Relaxed structures from a DFT study of these cases:
- W in place of one Pd atom in the top plane of the Pd(111) surface
- W in place of one Pd atom 2.3 Å below the Pd(111) surface
- W in place of one Pd atom 4.5 Å below the Pd(111) surface

They can include metastable forms, forms that only their symmetry keeps from distorting, and reference structures, such as a clean host or a free molecule. Many lattices were held, and may come from another functional. Learned potentials proposed many of the starting structures, and made any amorphous part.

A slab (53 Pd and 1 W atoms), relaxed in rev-vdW-DF2 with the first 18 atoms held:
54
Lattice="8.2915 0 0 -4.1457 7.1806 0 0 0 24.8" pbc="T T F"
Pd 0 1.596 5.5
Pd 2.764 1.596 5.5
Pd 5.528 1.596 5.5
Pd -1.382 3.989 5.5
Pd 1.382 3.989 5.5
Pd 4.146 3.989 5.5
Pd -2.764 6.383 5.5
Pd 0 6.383 5.5
Pd 2.764 6.383 5.5
Pd 1.382 0.798 7.757
Pd 4.146 0.798 7.757
Pd 6.91 0.798 7.757
Pd 0 3.191 7.757
Pd 2.764 3.191 7.757
Pd 5.528 3.191 7.757
Pd -1.382 5.585 7.757
Pd 1.382 5.585 7.757
Pd 4.146 5.585 7.757
Pd -0.001 0 10.014
Pd -1.379 2.395 10.003
Pd 1.378 2.395 10.003
Pd 4.145 2.393 10.002
Pd -2.762 4.789 10.003
Pd 0 4.787 9.992
Pd 2.761 4.789 10.003
Pd -1.383 7.177 10.003
Pd 1.382 7.177 10.004
Pd 2.76 1.593 12.249
Pd 5.529 1.594 12.248
Pd 4.145 3.992 12.248
Pd -0.001 1.598 12.271
Pd -1.382 3.99 12.261
Pd 1.379 3.99 12.261
Pd -2.763 6.381 12.271
Pd -0.001 6.38 12.261
Pd 2.761 6.381 12.271
Pd 1.376 0.795 14.526
Pd 4.145 0.797 14.517
Pd 6.913 0.795 14.527
Pd -0.002 3.192 14.539
Pd 2.763 3.191 14.517
Pd 5.527 3.191 14.516
Pd -1.383 5.584 14.54
Pd 1.38 5.584 14.539
Pd 4.144 5.589 14.527
W 4.146 2.393 16.487
Pd 2.798 0.074 16.81
Pd 5.489 0.072 16.811
Pd 1.46 2.389 16.809
Pd 6.827 2.388 16.81
Pd 2.806 4.719 16.81
Pd 5.481 4.718 16.811
Pd -0.003 4.786 16.787
Pd 4.143 7.179 16.791

A slab (53 Pd and 1 W atoms), relaxed in rev-vdW-DF2 with the first 18 atoms held:
54
Lattice="8.2915 0 0 -4.1457 7.1806 0 0 0 24.8" pbc="T T F"
Pd 0 1.596 5.5
Pd 2.764 1.596 5.5
Pd 5.528 1.596 5.5
Pd -1.382 3.989 5.5
Pd 1.382 3.989 5.5
Pd 4.146 3.989 5.5
Pd -2.764 6.383 5.5
Pd 0 6.383 5.5
Pd 2.764 6.383 5.5
Pd 1.382 0.798 7.757
Pd 4.146 0.798 7.757
Pd 6.91 0.798 7.757
Pd 0 3.191 7.757
Pd 2.764 3.191 7.757
Pd 5.528 3.191 7.757
Pd -1.382 5.585 7.757
Pd 1.382 5.585 7.757
Pd 4.146 5.585 7.757
Pd 0 0.003 9.999
Pd 2.767 0.002 10.011
Pd 5.525 0.002 10.011
Pd 1.384 2.393 10.009
Pd 4.146 2.391 10.011
Pd 6.909 2.393 10.009
Pd -2.761 4.785 9.999
Pd 0 4.789 10.009
Pd 2.762 4.786 9.999
Pd 4.146 3.993 12.246
Pd -2.766 6.382 12.246
Pd 2.767 6.382 12.245
Pd 0.001 1.595 12.263
Pd 2.79 1.582 12.298
Pd 5.503 1.582 12.298
Pd -1.382 3.99 12.263
Pd 1.384 3.99 12.262
Pd 0 6.412 12.298
Pd 1.43 0.798 14.504
Pd 6.862 0.798 14.504
Pd 0 3.192 14.506
Pd 2.789 3.151 14.504
Pd 5.504 3.151 14.504
Pd -1.358 5.628 14.504
Pd 1.359 5.628 14.504
Pd 4.146 5.586 14.474
W 4.146 0.798 14.551
Pd 2.789 0.015 16.74
Pd 5.503 0.015 16.74
Pd 4.146 2.365 16.74
Pd 2.765 4.788 16.729
Pd 5.526 4.788 16.729
Pd -4.145 7.179 16.729
Pd -1.379 2.396 16.774
Pd 1.379 2.396 16.774
Pd 0 4.784 16.774

A slab (53 Pd and 1 W atoms), relaxed in rev-vdW-DF2 with the first 18 atoms held:
54
Lattice="8.2915 0 0 -4.1457 7.1806 0 0 0 24.8" pbc="T T F"
Pd 0 1.596 5.5
Pd 2.764 1.596 5.5
Pd 5.528 1.596 5.5
Pd -1.382 3.989 5.5
Pd 1.382 3.989 5.5
Pd 4.146 3.989 5.5
Pd -2.764 6.383 5.5
Pd 0 6.383 5.5
Pd 2.764 6.383 5.5
Pd 1.382 0.798 7.757
Pd 4.146 0.798 7.757
Pd 6.91 0.798 7.757
Pd 0 3.191 7.757
Pd 2.764 3.191 7.757
Pd 5.528 3.191 7.757
Pd -1.382 5.585 7.757
Pd 1.382 5.585 7.757
Pd 4.146 5.585 7.757
Pd 0 0 10.006
Pd -1.382 2.394 10.006
Pd 1.382 2.394 10.006
Pd 4.146 2.398 9.994
Pd 0 4.816 10.037
Pd 2.767 4.786 9.994
Pd 5.525 4.786 9.995
Pd -1.358 7.168 10.037
Pd 1.358 7.168 10.037
Pd 2.784 1.562 12.249
Pd 5.508 1.562 12.249
Pd -1.361 4.026 12.249
Pd 1.361 4.026 12.249
Pd 4.146 3.991 12.242
Pd -2.723 6.385 12.249
Pd 2.723 6.385 12.249
Pd 0 1.598 12.255
W 0.001 6.384 12.277
Pd 1.376 0.804 14.505
Pd 4.146 0.783 14.456
Pd 6.916 0.804 14.505
Pd 0 3.189 14.505
Pd 2.765 3.194 14.488
Pd 5.528 3.194 14.488
Pd -1.366 5.598 14.456
Pd 1.366 5.598 14.456
Pd 4.146 5.587 14.488
Pd 2.767 0.002 16.745
Pd 5.526 0.002 16.745
Pd 4.147 2.394 16.748
Pd -2.76 4.792 16.747
Pd 0.001 4.793 16.745
Pd 2.762 4.792 16.747
Pd -1.385 2.399 16.765
Pd 1.386 2.399 16.765
Pd -4.145 7.179 16.765
